Relaxed structures from a DFT study of PF adsorbed on Si-terminated hexagonal MoSi2(10-11)

They can include metastable forms and reference structures, such as a clean host or a free molecule. Learned potentials proposed many of the starting structures, and made any amorphous part.

A slab (FMo18PSi42), relaxed in rev-vdW-DF2 with the first 27 atoms held:
62
Lattice="10.3614 0 0 -1.1248 10.3002 0 0 0 22.5" pbc="T T F"
Si 4.466 0.665 6
Si 9.451 2.389 6.018
Si 7.545 4.098 6
Si 2.169 5.822 6.018
Si 0.262 7.532 6
Si 5.248 9.255 6.018
Si 1.502 1.751 6.596
Si 4.58 5.184 6.596
Si 7.659 8.617 6.596
Si 7.383 1.099 7.139
Mo 5.476 2.832 7.148
Si 0.1 4.532 7.139
Mo 8.555 6.265 7.148
Si 3.179 7.965 7.139
Mo 1.273 9.699 7.148
Mo 9.818 0.487 7.717
Mo 2.536 3.92 7.717
Mo 5.614 7.354 7.717
Si 3.408 1.566 8.296
Mo 8.417 3.292 8.287
Si 6.487 4.999 8.296
Mo 1.134 6.726 8.287
Si -0.796 8.433 8.296
Mo 4.213 10.159 8.287
Si 0.491 2.657 8.839
Si 3.57 6.09 8.839
Si 6.649 9.524 8.839
Si 4.475 3.806 9.348
Si 1.388 0.369 9.375
Si 6.357 2.071 9.414
Si 9.443 5.55 9.43
Si 7.534 7.229 9.407
Si 2.166 8.966 9.428
Si 8.768 1.48 10.113
Si 1.482 4.926 10.062
Si 4.59 8.347 10.092
Mo 2.324 2.565 10.49
Mo 5.451 5.971 10.487
Mo 8.491 9.415 10.499
Si 4.259 0.829 10.571
Si 7.312 4.192 10.553
Si 0.073 7.699 10.598
Mo 9.807 3.664 11.128
Mo 6.703 0.184 11.188
Mo 2.541 7.069 11.166
Mo 5.212 3.034 11.572
Mo 1.042 9.918 11.613
Mo 8.416 6.398 11.699
Si 3.365 4.699 11.788
Si 0.304 1.299 11.883
Si 6.557 8.152 11.883
Si 3.437 9.317 12.235
Si 0.522 5.884 12.263
Si 7.543 2.348 12.356
Si 3.204 1.737 12.829
Si 4.63 6.997 12.807
Si 8.805 0.068 12.879
Si 1.454 3.482 12.857
Si 5.952 5.013 12.89
Si 9.357 8.595 12.858
P 8.552 4.276 13.132
F 9.215 4.342 14.613

A slab (FMo18PSi42), relaxed in rev-vdW-DF2 with the first 27 atoms held:
62
Lattice="10.3614 0 0 -1.1248 10.3002 0 0 0 22.5" pbc="T T F"
Si 4.466 0.665 6
Si 9.451 2.389 6.018
Si 7.545 4.098 6
Si 2.169 5.822 6.018
Si 0.262 7.532 6
Si 5.248 9.255 6.018
Si 1.502 1.751 6.596
Si 4.58 5.184 6.596
Si 7.659 8.617 6.596
Si 7.383 1.099 7.139
Mo 5.476 2.832 7.148
Si 0.1 4.532 7.139
Mo 8.555 6.265 7.148
Si 3.179 7.965 7.139
Mo 1.273 9.699 7.148
Mo 9.818 0.487 7.717
Mo 2.536 3.92 7.717
Mo 5.614 7.354 7.717
Si 3.408 1.566 8.296
Mo 8.417 3.292 8.287
Si 6.487 4.999 8.296
Mo 1.134 6.726 8.287
Si -0.796 8.433 8.296
Mo 4.213 10.159 8.287
Si 0.491 2.657 8.839
Si 3.57 6.09 8.839
Si 6.649 9.524 8.839
Si 1.393 0.373 9.364
Si 6.367 2.111 9.424
Si 4.455 3.815 9.359
Si 9.437 5.53 9.424
Si 7.547 7.236 9.372
Si 2.159 8.96 9.423
Si 8.774 1.476 10.045
Si 1.492 4.92 10.085
Si 4.563 8.331 10.075
Mo 2.34 2.557 10.476
Mo 5.438 5.976 10.527
Mo 8.494 9.43 10.486
Si 4.265 0.826 10.555
Si 0.083 7.714 10.578
Si 7.33 4.24 10.69
Mo 6.697 0.196 11.151
Mo 9.8 3.643 11.158
Mo 2.506 7.071 11.183
Mo 5.199 2.966 11.607
Mo 8.362 6.527 11.606
Mo 1.048 9.928 11.603
Si 0.292 1.28 11.839
Si 3.39 4.703 11.833
Si 6.458 8.172 11.812
Si 0.385 5.847 12.217
Si 3.464 9.324 12.227
Si 7.754 2.316 12.318
Si 3.158 1.704 12.818
Si 1.503 3.461 12.822
Si 4.524 6.929 12.811
Si 9.41 8.619 12.829
Si 8.78 0.001 12.867
Si 6.51 5.695 13.085
P 6.34 3.472 13.636
F 5.907 3.055 15.136

A slab (FMo18PSi42), relaxed in rev-vdW-DF2 with the first 27 atoms held:
62
Lattice="10.3614 0 0 -1.1248 10.3002 0 0 0 22.5" pbc="T T F"
Si 4.466 0.665 6
Si 9.451 2.389 6.018
Si 7.545 4.098 6
Si 2.169 5.822 6.018
Si 0.262 7.532 6
Si 5.248 9.255 6.018
Si 1.502 1.751 6.596
Si 4.58 5.184 6.596
Si 7.659 8.617 6.596
Si 7.383 1.099 7.139
Mo 5.476 2.832 7.148
Si 0.1 4.532 7.139
Mo 8.555 6.265 7.148
Si 3.179 7.965 7.139
Mo 1.273 9.699 7.148
Mo 9.818 0.487 7.717
Mo 2.536 3.92 7.717
Mo 5.614 7.354 7.717
Si 3.408 1.566 8.296
Mo 8.417 3.292 8.287
Si 6.487 4.999 8.296
Mo 1.134 6.726 8.287
Si -0.796 8.433 8.296
Mo 4.213 10.159 8.287
Si 0.491 2.657 8.839
Si 3.57 6.09 8.839
Si 6.649 9.524 8.839
Si 1.395 0.372 9.348
Si 6.364 2.116 9.43
Si 4.456 3.795 9.407
Si 9.448 5.533 9.428
Si 7.545 7.236 9.375
Si 2.154 8.938 9.414
Si 8.765 1.493 10.061
Si 1.511 4.914 10.093
Si 4.564 8.348 10.114
Mo 2.373 2.538 10.486
Mo 5.411 5.982 10.499
Mo 8.481 9.432 10.49
Si 4.232 0.758 10.554
Si 7.355 4.266 10.597
Si 0.055 7.696 10.571
Mo 6.729 0.23 11.128
Mo 9.824 3.636 11.166
Mo 2.499 7.051 11.189
Mo 8.324 6.484 11.613
Mo 1.008 9.901 11.571
Mo 5.337 2.962 11.7
Si 0.286 1.266 11.788
Si 3.478 4.718 11.883
Si 6.462 8.165 11.884
Si 0.358 5.884 12.235
Si 7.806 2.452 12.262
Si 3.338 9.216 12.357
Si 1.553 3.562 12.807
Si 9.361 8.603 12.829
Si 8.736 0.05 12.857
Si 2.876 1.58 12.889
Si 6.277 5.161 12.857
Si 4.602 6.934 12.879
P 5.48 0.841 13.133
F 6.145 0.91 14.613

A slab (FMo18PSi42), relaxed in rev-vdW-DF2 with the first 27 atoms held:
62
Lattice="10.3614 0 0 -1.1248 10.3002 0 0 0 22.5" pbc="T T F"
Si 4.466 0.665 6
Si 9.451 2.389 6.018
Si 7.545 4.098 6
Si 2.169 5.822 6.018
Si 0.262 7.532 6
Si 5.248 9.255 6.018
Si 1.502 1.751 6.596
Si 4.58 5.184 6.596
Si 7.659 8.617 6.596
Si 7.383 1.099 7.139
Mo 5.476 2.832 7.148
Si 0.1 4.532 7.139
Mo 8.555 6.265 7.148
Si 3.179 7.965 7.139
Mo 1.273 9.699 7.148
Mo 9.818 0.487 7.717
Mo 2.536 3.92 7.717
Mo 5.614 7.354 7.717
Si 3.408 1.566 8.296
Mo 8.417 3.292 8.287
Si 6.487 4.999 8.296
Mo 1.134 6.726 8.287
Si -0.796 8.433 8.296
Mo 4.213 10.159 8.287
Si 0.491 2.657 8.839
Si 3.57 6.09 8.839
Si 6.649 9.524 8.839
Si 1.381 0.382 9.35
Si 6.337 2.102 9.43
Si 4.462 3.799 9.384
Si 9.451 5.532 9.419
Si 7.558 7.231 9.355
Si 2.152 8.986 9.476
Si 8.782 1.495 10.067
Si 1.5 4.919 10.084
Si 4.532 8.351 10.11
Mo 2.34 2.558 10.475
Mo 5.426 5.991 10.478
Mo 8.507 9.431 10.469
Si 7.347 4.267 10.57
Si 0.042 7.697 10.562
Si 4.267 0.764 10.713
Mo 6.765 0.196 11.154
Mo 9.78 3.638 11.158
Mo 2.486 7.07 11.271
Mo 5.255 3.047 11.627
Mo 8.344 6.479 11.625
Mo 0.978 9.954 11.646
Si 6.513 8.133 11.688
Si 0.29 1.316 11.842
Si 3.373 4.681 11.862
Si 7.682 2.441 12.225
Si 0.365 5.803 12.217
Si 8.8 0.073 12.836
Si 3.151 1.74 12.837
Si 1.465 3.469 12.837
Si 6.371 5.118 12.838
Si 9.275 8.609 12.826
Si 4.377 9.128 12.769
Si 4.617 6.724 12.875
P 2.227 8.629 13.127
F 1.943 8.195 14.659
